Relaxed point defects in Cs2SnP4Mg3 (P-3m1)

Each is one defect in a periodic cell, named by the atoms that it adds and removes. Nearby atoms may have rearranged, and its site needn't be the most stable one. Unless it was free, the lattice is the bulk crystal's, which may come from another functional.

One interstitial P atom (Cs12Mg18P25Sn6, charge -2, atomic moments summing to 0.5 μB), loosely relaxed in r2SCAN:
61
Lattice="8.6221 0 -8.687 -4.3111 7.467 -8.687 4.3111 7.467 8.687" pbc="T T T"
P 4.311 7.466 -14.032
Mg 2.194 6.241 -12.083
Mg 6.425 6.232 -12.113
Mg 4.298 9.91 -12.117
P 4.306 4.901 -11.332
P 2.083 8.739 -11.334
P 6.547 8.755 -11.343
Cs 2.131 3.751 -8.658
Cs 4.329 7.479 -8.711
Cs 6.461 11.214 -8.688
Cs 6.505 3.745 -8.65
Cs -0.014 7.431 -8.64
P 8.592 2.266 -6.047
P -2.366 6.309 -6.045
P 2.295 6.267 -6.04
P 6.407 6.284 -6.04
P 4.309 9.937 -6.038
P 6.532 13.726 -6.048
P 4.245 2.518 -5.896
P 8.618 9.884 -5.898
P 0.067 9.992 -5.908
Sn 0.031 4.986 -5.533
Sn 8.642 4.997 -5.535
Sn 4.282 12.424 -5.414
Mg 6.318 1.283 -5.28
Mg 4.344 5.012 -5.319
Mg 2.203 8.699 -5.324
Mg 6.433 8.7 -5.317
Mg -2.027 8.788 -5.284
Mg 8.583 12.297 -5.278
Mg -0.014 2.535 -3.407
Mg 2.135 6.211 -3.416
Mg 6.498 6.187 -3.414
Mg 10.755 6.207 -3.416
Mg 4.328 9.983 -3.369
Mg 2.189 13.684 -3.368
Sn 4.246 2.521 -3.288
Sn 8.616 9.886 -3.289
Sn 0.071 9.987 -3.299
P 8.632 4.939 -2.862
P -0.024 5.005 -2.864
P 4.337 12.456 -2.797
P 2.132 1.256 -2.634
P 4.296 4.983 -2.634
P 2.186 8.724 -2.636
P 6.465 8.68 -2.636
P 10.772 8.7 -2.638
P 0.026 12.45 -2.642
Cs 2.096 3.763 0.028
Cs 6.502 3.757 -0.027
Cs 0.021 7.42 0.008
Cs 8.625 7.431 0.007
Cs 4.326 7.469 0.007
Cs 2.188 11.219 0.074
P 6.451 6.226 2.655
P 2.261 6.316 2.654
P 4.335 9.872 2.658
Mg 4.323 5.019 3.364
Mg 2.201 8.719 3.373
Mg 6.441 8.683 3.376
Cs 4.282 7.455 8.616

One interstitial Sn atom (Cs12Mg18P24Sn7, charge +4), relaxed in r2SCAN:
61
Lattice="8.6221 0 -8.687 -4.3111 7.467 -8.687 4.3111 7.467 8.687" pbc="T T T"
Mg 6.462 6.144 -12.066
Mg 2.267 6.283 -12.104
Mg 4.238 9.992 -12.069
P 4.285 4.939 -11.358
P 2.111 8.705 -11.352
P 6.29 8.617 -11.309
Cs 6.47 3.732 -8.71
Cs -0.006 7.445 -8.728
Cs 4.282 7.405 -8.675
Cs 8.585 7.451 -8.689
Cs 6.46 11.205 -8.709
P 8.649 2.529 -6.055
P 2.176 6.085 -6.098
P -2.111 6.224 -6.064
P 6.472 6.171 -6.059
P 6.658 13.8 -6.114
P 4.28 2.416 -5.936
P 8.548 9.963 -5.943
P 4.225 10.097 -5.933
P 0.082 10.011 -5.834
Sn 4.614 12.629 -5.504
Mg 6.474 1.332 -5.354
Mg 4.363 4.891 -5.362
Sn -0.002 4.965 -5.383
Sn 8.626 4.982 -5.377
Mg 2.028 8.427 -5.418
Mg 6.532 8.6 -5.303
Mg -2.256 8.655 -5.317
Mg 8.696 12.407 -5.349
Sn 2.182 11.176 -4.401
Sn 4.303 2.478 -3.357
Mg -0.054 2.56 -3.377
Mg 2.213 6.093 -3.435
Mg 6.507 6.136 -3.379
Mg 10.716 6.319 -3.417
Sn 8.618 9.951 -3.356
Mg 4.596 9.908 -3.307
Mg 2.208 13.928 -3.318
Sn -0.296 9.818 -3.232
P 4.212 12.394 -2.913
P 0.024 5.037 -2.803
P 8.687 4.97 -2.789
P 2.088 8.877 -2.82
P 0.065 12.339 -2.793
P 4.349 4.942 -2.673
P 10.766 8.757 -2.676
P 2.126 1.356 -2.644
P 6.561 8.618 -2.637
Cs 0.03 0.072 -0.053
Cs 6.484 3.728 -0.095
Cs 2.115 3.782 -0.052
Cs 8.662 7.476 -0.053
Cs 4.307 7.462 -0.029
Cs 6.507 11.13 0.009
Cs 2.121 11.196 0.041
P 2.063 6.304 2.588
P 4.264 9.973 2.619
P 6.532 6.065 2.749
Mg 4.047 5.038 3.277
Mg 2.105 8.779 3.329
Mg 6.405 8.812 3.382

One interstitial Sn atom (Cs12Mg18P24Sn7, charge +2), relaxed in r2SCAN:
61
Lattice="8.6221 0 -8.687 -4.3111 7.467 -8.687 4.3111 7.467 8.687" pbc="T T T"
Sn 4.307 7.465 -13.032
Mg 6.634 6.118 -11.951
Mg 1.984 6.117 -11.938
Mg 4.297 10.15 -11.947
P 4.318 4.984 -11.37
P 2.162 8.705 -11.368
P 6.446 8.701 -11.407
Cs 6.469 3.734 -8.691
Cs 0.002 7.468 -8.689
Cs 4.314 7.466 -8.666
Cs 6.468 11.201 -8.69
P 8.618 2.483 -6.009
P -2.156 6.226 -6.008
P 2.139 6.23 -6.044
P 6.471 6.213 -6.04
P 4.325 9.963 -6.034
P 6.493 13.702 -5.971
P 4.227 2.544 -5.944
P 8.629 9.856 -5.946
P 0.095 10.011 -5.944
Mg 6.303 1.353 -5.432
Mg -1.984 8.814 -5.436
Mg 8.643 12.249 -5.434
Sn 0.052 4.948 -5.339
Mg 4.307 4.997 -5.327
Sn 8.623 5.033 -5.338
Mg 2.173 8.708 -5.327
Mg 6.464 8.702 -5.325
Sn 4.257 12.414 -5.332
Mg 0.008 2.47 -3.365
Sn 4.265 2.516 -3.354
Mg 2.168 6.221 -3.366
Mg 6.454 6.235 -3.364
Mg 10.783 6.232 -3.366
Mg 4.31 9.938 -3.365
Sn 8.624 9.9 -3.355
Sn 0.058 9.987 -3.359
Mg 2.14 13.692 -3.365
P 0.086 4.924 -2.749
P 4.32 4.969 -2.654
P 8.619 5.077 -2.747
P 2.148 8.703 -2.662
P 10.777 8.721 -2.651
P -0.011 12.438 -2.656
P 4.216 12.388 -2.747
P 2.176 1.236 -2.647
P 6.473 8.73 -2.65
Cs 2.167 3.744 -0.009
Cs 6.464 3.753 0.004
Cs 0.011 7.462 -0.001
Cs 4.313 7.466 -0.003
Cs 8.615 7.471 -0.005
Cs 2.161 11.179 -0.01
Cs 6.459 11.189 0.005
P 2.152 6.202 2.645
P 4.306 9.961 2.649
P 6.478 6.229 2.657
Mg 4.316 4.994 3.361
Mg 2.171 8.697 3.359
Mg 6.458 8.711 3.361
Cs 4.313 7.468 8.66

One interstitial Sn atom (Cs12Mg18P24Sn7, charge +3, atomic moments summing to 0.5 μB), relaxed in r2SCAN:
61
Lattice="8.6221 0 -8.687 -4.3111 7.467 -8.687 4.3111 7.467 8.687" pbc="T T T"
Mg 6.462 6.143 -12.071
Mg 2.253 6.275 -12.089
Mg 4.241 9.991 -12.073
P 4.3 4.936 -11.359
P 2.117 8.72 -11.354
P 6.289 8.611 -11.318
Cs 6.467 3.731 -8.712
Cs 4.278 7.411 -8.679
Cs 8.585 7.45 -8.698
Cs -0.006 7.455 -8.721
Cs 6.461 11.202 -8.71
P 8.632 2.53 -6.058
P 2.164 6.096 -6.094
P -2.119 6.21 -6.066
P 6.465 6.187 -6.056
P 6.651 13.795 -6.104
P 4.258 10.055 -5.959
P 4.294 2.443 -5.938
P 8.571 9.959 -5.943
P 0.027 9.971 -5.842
Sn 4.585 12.621 -5.506
Mg 4.35 4.913 -5.352
Sn -0.004 4.96 -5.381
Sn 8.616 4.984 -5.377
Mg 2.06 8.456 -5.414
Mg 6.472 1.326 -5.349
Mg 6.521 8.632 -5.317
Mg -2.252 8.657 -5.33
Mg 8.692 12.407 -5.346
Sn 2.171 11.178 -4.392
Mg -0.04 2.541 -3.383
Sn 4.306 2.492 -3.357
Mg 2.188 6.127 -3.415
Mg 6.494 6.157 -3.38
Mg 10.72 6.292 -3.409
Sn 8.629 9.948 -3.356
Mg 4.562 9.91 -3.313
Mg 2.209 13.907 -3.329
Sn -0.276 9.808 -3.231
P 4.279 12.431 -2.901
P 0.014 5.013 -2.8
P 8.663 4.971 -2.79
P 2.105 8.802 -2.782
P 0.033 12.364 -2.767
P 4.336 4.957 -2.669
P 10.774 8.742 -2.676
P 2.141 1.346 -2.649
P 6.557 8.637 -2.642
Cs 0.032 0.058 -0.057
Cs 6.482 3.738 -0.077
Cs 2.12 3.773 -0.048
Cs 4.306 7.462 -0.027
Cs 8.662 7.481 -0.043
Cs 6.503 11.146 0.002
Cs 2.129 11.19 0.023
P 2.066 6.289 2.594
P 4.278 9.965 2.62
P 6.513 6.137 2.713
Mg 4.073 5.031 3.278
Mg 2.119 8.766 3.333
Mg 6.431 8.79 3.362

One interstitial Sn atom (Cs12Mg18P24Sn7, charge +1, atomic moments summing to 0.5 μB), relaxed in r2SCAN:
61
Lattice="8.6221 0 -8.687 -4.3111 7.467 -8.687 4.3111 7.467 8.687" pbc="T T T"
Cs 4.31 7.464 -17.367
Sn 4.309 7.465 -13.032
Mg 6.641 6.113 -11.98
Mg 4.289 10.133 -11.955
Mg 2 6.132 -11.943
P 4.323 4.967 -11.382
P 2.143 8.717 -11.393
P 6.459 8.706 -11.411
Cs 6.468 3.734 -8.691
Cs 0.001 7.467 -8.69
Cs 4.317 7.47 -8.7
Cs 6.468 11.2 -8.69
P 2.18 6.244 -6.053
P 8.612 2.5 -5.997
P -2.137 6.216 -5.987
P 6.481 6.233 -6.044
P 4.319 9.957 -6.04
P 6.48 13.695 -5.966
P 4.22 2.552 -5.916
P 8.637 9.863 -5.945
P 0.086 10.006 -5.943
Mg 6.295 1.356 -5.401
Sn 0.077 4.928 -5.394
Mg -1.999 8.799 -5.432
Mg 8.652 12.266 -5.425
Mg 4.316 5.009 -5.318
Sn 8.616 5.035 -5.347
Mg 2.173 8.712 -5.33
Mg 6.468 8.711 -5.328
Sn 4.26 12.415 -5.344
Mg -0.001 2.458 -3.374
Mg 2.159 6.24 -3.382
Mg 6.448 6.244 -3.364
Mg 10.779 6.222 -3.364
Mg 4.312 9.944 -3.368
Mg 2.14 13.689 -3.362
Sn 4.238 2.538 -3.298
Sn 8.632 9.898 -3.345
Sn 0.054 9.985 -3.347
P 0.094 4.915 -2.776
P 4.293 5.02 -2.653
P 8.611 5.069 -2.747
P 2.157 8.722 -2.66
P 6.471 8.73 -2.65
P -0.005 12.443 -2.651
P 4.227 12.394 -2.748
P 2.134 1.223 -2.638
P 10.767 8.701 -2.648
Cs 2.162 3.741 -0.02
Cs 6.448 3.744 -0.015
Cs 0.016 7.461 -0.013
Cs 4.313 7.466 -0.003
Cs 8.609 7.472 0.007
Cs 2.178 11.188 0.009
Cs 6.464 11.192 0.015
P 2.154 6.203 2.646
P 4.333 9.913 2.648
P 6.468 6.211 2.656
Mg 4.313 4.988 3.363
Mg 2.178 8.689 3.359
Mg 6.466 8.693 3.378

P in place of one Cs atom (Cs11Mg18P25Sn6, charge +4), loosely relaxed in r2SCAN:
60
Lattice="8.6221 0 -8.687 -4.3111 7.467 -8.687 4.3111 7.467 8.687" pbc="T T T"
Mg 2.114 6.228 -12.051
Mg 4.337 9.976 -12.057
Mg 6.484 6.201 -12.046
P 4.288 5.04 -11.258
P 2.215 8.7 -11.256
P 6.448 8.692 -11.264
Cs 6.504 3.619 -8.653
Cs 2.125 3.754 -8.612
Cs 8.616 7.431 -8.621
Cs -0.104 7.487 -8.649
Cs 4.318 7.471 -8.618
Cs 2.199 11.219 -8.606
Cs 6.537 11.291 -8.649
P 8.599 2.485 -6.007
P 2.12 6.245 -6.001
P 6.453 6.193 -6.014
P -2.131 6.25 -5.995
P 4.351 9.957 -6.008
P 6.473 13.657 -5.999
P 4.315 2.488 -5.765
P 0.008 9.975 -5.783
P 8.644 9.965 -5.776
Mg 6.515 1.167 -5.377
Mg -2.221 8.719 -5.368
Mg 8.668 12.53 -5.367
Sn 8.56 4.927 -5.339
Sn -0.013 5.039 -5.321
Mg 4.26 5.038 -5.347
Mg 6.463 8.65 -5.349
Mg 2.225 8.725 -5.339
Sn 4.38 12.413 -5.328
Mg -0.009 2.662 -3.384
Sn 4.808 2.766 -3.377
Mg 10.61 6.108 -3.407
Mg 2.13 6.189 -3.352
Mg 6.499 6.228 -3.364
Sn 0.003 9.464 -3.372
Mg 4.303 9.973 -3.355
Sn 8.179 10.238 -3.374
Mg 2.318 13.583 -3.399
P 8.559 4.94 -2.731
P -0.004 5.026 -2.71
P 4.362 12.404 -2.718
P 4.328 5.03 -2.574
P 2.189 8.672 -2.58
P 6.445 8.705 -2.579
P -0.001 12.815 -2.553
P 1.79 1.019 -2.516
P 11.117 8.485 -2.531
Cs 2.09 3.63 0.043
Cs 8.742 7.45 0.043
Cs 2.107 11.315 0.049
Cs 4.316 7.48 0.09
P 2.107 6.19 2.71
P 6.519 6.206 2.716
P 4.311 9.996 2.73
Mg 4.315 5.017 3.362
Mg 2.181 8.687 3.382
Mg 6.45 8.697 3.39
P 4.302 7.44 6.346

P in place of one Cs atom (Cs11Mg18P25Sn6, charge -2), relaxed in r2SCAN:
60
Lattice="8.6221 0 -8.687 -4.3111 7.467 -8.687 4.3111 7.467 8.687" pbc="T T T"
Mg 2.067 6.216 -12.07
Mg 4.285 10.035 -12.063
Mg 6.494 6.212 -11.936
P 2.133 8.728 -11.352
P 4.269 5.033 -11.346
P 6.407 8.732 -11.337
Cs 6.535 3.642 -8.719
Cs -0.135 7.377 -8.668
Cs 4.278 7.523 -8.713
Cs 6.577 11.447 -8.698
P -3.274 6.875 -7.263
P 2.269 6.21 -6.069
P 6.475 6.311 -6.056
P 4.332 2.505 -5.973
P 8.551 2.644 -5.999
P -0.085 9.886 -5.975
P 4.259 9.972 -6.05
P 8.612 10.067 -5.959
P 6.297 13.679 -6.004
P -1.944 6.097 -5.728
Mg -2.319 8.656 -5.535
Mg 8.581 12.626 -5.522
Mg 6.476 1.247 -5.365
Sn 0.207 4.842 -5.425
Mg 4.383 4.978 -5.356
Mg 2.096 8.702 -5.357
Mg 6.463 8.803 -5.361
Sn 8.588 5.066 -5.346
Sn 4.208 12.444 -5.349
Mg 0.027 2.438 -3.399
Sn 4.312 2.482 -3.383
Mg 2.172 6.212 -3.388
Mg 6.47 6.284 -3.374
Mg 10.761 6.259 -3.388
Sn -0.096 9.921 -3.396
Mg 4.25 9.966 -3.378
Sn 8.621 10.056 -3.389
Mg 2.086 13.66 -3.36
P 0.05 4.93 -2.832
P -0.055 12.39 -2.753
P 4.236 12.424 -2.755
P 2.201 1.231 -2.737
P 4.329 4.962 -2.674
P 8.605 5.056 -2.746
P 2.082 8.71 -2.69
P 6.472 8.783 -2.694
P 10.743 8.767 -2.739
Cs 4.278 7.454 -0.05
Cs 6.467 11.214 -0.052
Cs 2.036 3.478 -0.026
Cs 6.448 3.717 -0.035
Cs -0.006 7.519 -0.023
Cs 8.729 7.508 -0.031
Cs 2.108 11.341 0.009
P 6.394 6.178 2.607
P 2.111 6.252 2.605
P 4.391 9.854 2.586
Mg 4.237 4.923 3.307
Mg 6.528 8.658 3.313
Mg 2.13 8.765 3.308

P in place of one Cs atom (Cs11Mg18P25Sn6, charge +3, atomic moments summing to 0.5 μB), relaxed in r2SCAN:
60
Lattice="8.6221 0 -8.687 -4.3111 7.467 -8.687 4.3111 7.467 8.687" pbc="T T T"
Mg 2.12 6.195 -12.038
Mg 6.487 6.219 -12.033
Mg 4.33 9.979 -12.04
P 4.312 4.989 -11.284
P 2.184 8.688 -11.277
P 6.473 8.734 -11.281
Cs 6.524 3.623 -8.651
Cs -0.128 7.475 -8.65
Cs 2.134 3.746 -8.636
Cs 8.621 7.441 -8.637
Cs 4.32 7.467 -8.632
Cs 2.188 11.21 -8.62
Cs 6.529 11.298 -8.645
P 8.606 2.487 -5.991
P -2.142 6.247 -5.983
P 2.122 6.24 -6.007
P 6.459 6.198 -6.01
P 4.343 9.953 -6.001
P 6.467 13.652 -5.984
P 4.322 2.486 -5.81
P 0.006 9.974 -5.84
P 8.647 9.959 -5.834
Mg 6.514 1.175 -5.354
Sn 8.571 4.934 -5.329
Sn -0.018 5.035 -5.325
Mg 4.271 5.025 -5.337
Mg -2.193 8.723 -5.34
Mg 2.194 8.723 -5.323
Mg 6.477 8.673 -5.329
Sn 4.364 12.412 -5.322
Mg 8.654 12.495 -5.339
Mg -0.019 2.634 -3.392
Sn 4.668 2.684 -3.371
Mg 10.637 6.132 -3.394
Mg 2.117 6.206 -3.352
Mg 6.497 6.221 -3.354
Sn 0.005 9.709 -3.358
Sn 8.4 10.102 -3.359
Mg 2.274 13.592 -3.391
Mg 4.316 9.966 -3.343
P -0.005 5.011 -2.716
P 8.573 4.951 -2.725
P 4.336 12.408 -2.715
P 1.823 1.048 -2.552
P 4.308 5.009 -2.599
P 11.057 8.531 -2.55
P 2.164 8.704 -2.608
P 6.489 8.7 -2.601
P -0.009 12.762 -2.547
Cs 2.083 3.624 0.044
Cs 8.754 7.447 0.046
Cs 4.316 7.478 0.065
Cs 2.096 11.317 0.053
P 2.114 6.194 2.705
P 6.508 6.208 2.71
P 4.315 9.994 2.709
Mg 4.31 5 3.358
Mg 2.175 8.695 3.363
Mg 6.458 8.704 3.385
P 4.301 7.456 6.535

P in place of one Cs atom (Cs11Mg18P25Sn6, charge -1, atomic moments summing to 0.4 μB), loosely relaxed in r2SCAN:
60
Lattice="8.6221 0 -8.687 -4.3111 7.467 -8.687 4.3111 7.467 8.687" pbc="T T T"
Mg 2.05 6.234 -12.054
Mg 4.254 10.038 -12.05
Mg 6.487 6.21 -11.903
P 4.27 5.016 -11.362
P 2.118 8.731 -11.35
P 6.416 8.735 -11.355
Cs 6.534 3.631 -8.714
Cs -0.137 7.395 -8.71
Cs 4.285 7.524 -8.715
Cs 6.537 11.4 -8.707
P -3.308 6.89 -7.195
P 2.252 6.22 -6.091
P 6.486 6.303 -6.073
P 4.27 9.969 -6.059
P 4.326 2.505 -5.974
P 8.552 2.622 -6.005
P -0.083 9.881 -5.961
P 8.627 10.063 -5.959
P 6.311 13.687 -6.007
P -1.997 6.12 -5.746
Mg 6.464 1.252 -5.363
Sn 0.226 4.836 -5.447
Mg 4.381 4.979 -5.37
Sn 8.599 5.062 -5.361
Mg 2.107 8.713 -5.362
Mg -2.314 8.75 -5.374
Mg 6.474 8.795 -5.365
Sn 4.217 12.436 -5.357
Mg 8.502 12.565 -5.375
Mg 0.02 2.441 -3.405
Sn 4.299 2.492 -3.387
Mg 2.175 6.221 -3.397
Mg 10.768 6.249 -3.39
Mg 6.474 6.275 -3.389
Sn -0.057 9.934 -3.381
Mg 4.271 9.969 -3.386
Sn 8.628 10.011 -3.382
Mg 2.092 13.667 -3.374
P 0.04 4.94 -2.869
P 8.608 5.045 -2.766
P 4.239 12.429 -2.765
P 2.189 1.238 -2.741
P 4.325 4.971 -2.692
P 2.105 8.714 -2.691
P 6.477 8.769 -2.697
P 10.754 8.753 -2.736
P -0.046 12.397 -2.74
Cs 4.298 7.443 -0.061
Cs 6.485 11.199 -0.066
Cs 2.05 3.532 -0.038
Cs 6.435 3.727 -0.035
Cs 0.006 7.523 -0.017
Cs 8.729 7.495 -0.041
Cs 2.103 11.333 -0.029
P 2.125 6.241 2.598
P 6.409 6.175 2.606
P 4.378 9.868 2.567
Mg 4.252 4.922 3.307
Mg 2.136 8.749 3.307
Mg 6.525 8.66 3.305

P in place of one Mg atom (Cs12Mg17P25Sn6, charge +3), relaxed in r2SCAN:
60
Lattice="8.6221 0 -8.687 -4.3111 7.467 -8.687 4.3111 7.467 8.687" pbc="T T T"
Mg 4.238 9.951 -12.084
Mg 2.13 6.149 -12.049
Mg 6.481 6.211 -12.033
P 4.28 4.862 -11.318
P 2.18 8.681 -11.333
P 6.412 8.772 -11.329
Cs 6.503 3.737 -8.724
Cs -0.015 7.44 -8.675
Cs -4.269 7.457 -8.684
Cs 4.285 7.452 -8.696
Cs 8.588 7.483 -8.725
Cs 6.45 11.231 -8.661
Cs 2.123 11.189 -8.608
P 8.635 2.491 -6.052
P -2.157 6.206 -5.989
P 2.131 6.23 -6.038
P 4.276 9.963 -6.035
P 6.459 13.655 -6.02
P 4.354 2.494 -5.927
P 8.627 9.931 -5.916
P -0.033 9.979 -5.909
P 6.488 6.213 -5.664
Sn 8.741 4.914 -5.459
Mg 6.478 1.197 -5.352
Mg 4.201 4.931 -5.387
Mg 6.443 8.834 -5.377
Sn -0.004 4.986 -5.345
Mg -2.133 8.7 -5.317
Mg 2.084 8.741 -5.344
Sn 4.302 12.444 -5.345
Mg 8.623 12.413 -5.313
P 6.464 6.217 -3.45
Sn 4.425 2.442 -3.38
Mg 0.056 2.539 -3.365
Mg 2.138 6.34 -3.408
Mg 10.74 6.3 -3.391
Mg 4.183 9.905 -3.404
Sn 8.701 9.88 -3.371
Sn -0.059 9.991 -3.331
Mg 2.168 13.676 -3.348
P 8.332 5.141 -2.865
P 0.069 5.01 -2.754
P 4.31 12.366 -2.764
P 2.258 1.326 -2.654
P 4.602 5.2 -2.732
P 6.41 8.35 -2.724
P 10.813 8.72 -2.639
P 2.068 8.751 -2.629
P -0.087 12.47 -2.646
Cs 2.253 3.754 -0.014
Cs 6.425 11.136 -0.005
Cs 2.132 11.232 -0.001
Cs 4.268 7.509 0.073
Cs 8.635 7.477 0.068
P 2.151 6.233 2.647
P 6.475 6.235 2.687
P 4.334 9.981 2.667
Mg 2.191 8.752 3.343
Mg 4.322 4.974 3.379
Mg 6.499 8.734 3.368

P in place of one Mg atom (Cs12Mg17P25Sn6, charge +1), loosely relaxed in r2SCAN:
60
Lattice="8.6221 0 -8.687 -4.3111 7.467 -8.687 4.3111 7.467 8.687" pbc="T T T"
Mg 4.186 9.991 -12.077
Mg 2.155 6.191 -12.035
Mg 6.523 6.283 -12.038
P 4.377 5.051 -11.319
P 2.129 8.68 -11.343
P 6.414 8.801 -11.336
Cs 6.459 3.752 -8.694
Cs -0.006 7.438 -8.693
Cs 4.304 7.475 -8.683
Cs 8.586 7.511 -8.695
Cs 8.612 14.912 -8.685
Cs 2.129 11.152 -8.646
Cs 6.45 11.23 -8.643
P 8.605 2.494 -6.049
P -2.116 6.249 -6.018
P 2.173 6.211 -6.033
P 4.326 9.944 -6.02
P 6.457 13.663 -6.018
P 4.282 2.411 -5.931
P 0 9.955 -5.907
P 8.663 10.015 -5.93
P 6.464 6.218 -5.691
Sn 8.698 4.946 -5.461
Sn 0.023 4.996 -5.353
Mg 6.42 1.213 -5.317
Mg 4.243 4.84 -5.332
Mg -2.146 8.741 -5.324
Mg 2.141 8.718 -5.317
Mg 6.542 8.829 -5.323
Sn 4.313 12.428 -5.341
Mg 8.663 12.483 -5.307
Mg 0.022 2.52 -3.366
Mg 2.214 6.237 -3.373
P 6.379 6.273 -3.404
Mg 10.691 6.327 -3.398
Mg 4.322 9.9 -3.364
Mg 2.121 13.618 -3.352
Sn 4.246 2.377 -3.318
Sn -0.034 9.971 -3.326
Sn 8.695 10.053 -3.317
P 8.321 5.163 -2.893
P 0.064 5.011 -2.764
P 4.316 12.388 -2.767
P 2.082 1.155 -2.651
P 4.501 4.896 -2.738
P 6.623 8.568 -2.73
P 10.803 8.762 -2.652
P -0.12 12.44 -2.662
P 2.125 8.724 -2.637
Cs 2.221 3.713 -0.067
Cs 4.362 7.449 -0.035
Cs 8.632 7.471 0.039
Cs 6.479 11.146 -0.032
Cs 2.145 11.24 0.002
P 2.147 6.254 2.629
P 4.325 9.99 2.64
P 6.464 6.171 2.659
Mg 4.287 4.958 3.364
Mg 6.438 8.662 3.368
Mg 2.167 8.787 3.35

Cs in place of one P atom (Cs13Mg18P23Sn6, charge +2), relaxed in r2SCAN:
60
Lattice="8.6221 0 -8.687 -4.3111 7.467 -8.687 4.3111 7.467 8.687" pbc="T T T"
Mg 2.178 6.145 -12.105
Mg 6.504 6.219 -12.054
Mg 4.386 9.976 -12.136
P 4.367 4.899 -11.359
P 2.221 8.667 -11.42
P 6.518 8.698 -11.339
Cs 4.15 7.561 -9.113
Cs 6.518 11.203 -8.782
Cs 6.585 3.688 -8.7
Cs -4.247 7.439 -8.698
Cs -0.027 7.461 -8.723
Cs 2.096 11.143 -8.686
P 8.713 2.445 -6.055
P -2.155 6.227 -6.052
P 2.024 6.242 -6.084
P 4.23 10.043 -6.07
P 4.399 2.38 -5.988
P 6.484 13.58 -6.048
Cs 5.435 6.812 -5.932
P 8.782 9.94 -5.939
P 0.012 9.953 -5.921
Mg 6.604 1.182 -5.384
Sn -0.09 4.981 -5.368
Sn 8.581 5.01 -5.439
Sn 4.257 12.517 -5.391
Mg -2.115 8.699 -5.344
Mg 2.089 8.739 -5.306
Mg 8.718 12.415 -5.339
Mg 3.281 4.359 -5.176
Mg 6.497 9.921 -5.145
Sn 4.431 2.377 -3.358
Mg 0.091 2.493 -3.381
Mg 10.809 6.152 -3.409
Mg 2.167 13.668 -3.378
Mg 2.083 6.289 -3.308
Sn 8.814 9.877 -3.318
Sn -0.009 9.967 -3.344
Mg 4.197 9.973 -3.319
Mg 6.64 6.115 -2.974
P 4.336 4.944 -2.852
P 0.02 4.958 -2.785
P 6.516 8.699 -2.84
P 4.329 12.435 -2.81
P 2.249 1.24 -2.697
P 8.727 4.911 -2.702
P 0.043 12.416 -2.659
P 2.131 8.713 -2.628
P 10.897 8.656 -2.647
Cs 6.459 11.135 -0.132
Cs 2.213 3.724 0.012
Cs 0.044 7.433 0.028
Cs 8.722 7.449 -0.005
Cs 4.314 7.462 0.013
Cs 2.192 11.214 -0.013
P 2.234 6.186 2.649
P 6.465 6.224 2.596
P 4.411 9.996 2.642
Mg 4.34 4.96 3.348
Mg 6.54 8.651 3.328
Mg 2.297 8.634 3.353

Cs in place of one P atom (Cs13Mg18P23Sn6, charge +4), relaxed in r2SCAN:
60
Lattice="8.6221 0 -8.687 -4.3111 7.467 -8.687 4.3111 7.467 8.687" pbc="T T T"
Mg 2.161 6.114 -12.098
Mg 6.473 6.203 -12.054
Mg 4.3 9.86 -12.036
P 4.344 4.903 -11.354
P 2.181 8.638 -11.389
P 6.475 8.702 -11.348
Cs 4.09 7.531 -8.998
Cs 6.563 3.678 -8.815
Cs 6.485 11.218 -8.761
Cs -0.052 7.431 -8.725
Cs 2.061 11.111 -8.637
P 8.676 2.426 -6.086
P -2.181 6.223 -6.056
P 2.047 6.275 -6.079
P 4.22 9.995 -6.083
P 6.474 13.592 -6.059
P 4.407 2.438 -5.978
Cs 5.804 6.493 -5.983
P 8.739 9.919 -5.944
P -0.022 9.969 -5.924
Sn -0.08 5.02 -5.37
Sn 4.258 12.487 -5.401
Mg 6.493 1.137 -5.332
Sn 9.201 4.659 -5.285
Mg -2.069 8.65 -5.326
Mg 2.08 8.749 -5.309
Mg 8.684 12.406 -5.343
Mg 3.248 4.385 -5.151
Mg 6.46 9.792 -5.159
Mg 0.111 2.533 -3.391
Mg 2.182 13.692 -3.395
Sn 4.417 2.397 -3.341
Mg 2.078 6.341 -3.321
Mg 10.872 6.289 -3.323
Sn 8.765 9.902 -3.313
Sn -0.04 9.989 -3.345
Mg 4.168 9.975 -3.33
P 8.702 4.936 -2.874
P 0.022 4.993 -2.79
P 4.324 4.961 -2.828
Mg 6.541 6.175 -2.846
P 6.496 8.701 -2.813
P 4.308 12.428 -2.83
P 2.243 1.255 -2.713
P 0.027 12.453 -2.688
P 10.886 8.722 -2.647
P 2.087 8.756 -2.629
Cs 2.23 3.723 -0.107
Cs 0.036 7.5 -0.094
Cs 6.429 11.17 -0.123
Cs 8.719 7.502 0.04
Cs 4.298 7.556 -0.006
Cs 2.173 11.247 -0.023
Cs 0.075 14.883 -0.039
P 2.236 6.238 2.603
P 6.471 6.236 2.561
P 4.406 10.022 2.642
Mg 4.409 4.948 3.347
Mg 6.541 8.67 3.315
Mg 2.28 8.765 3.387
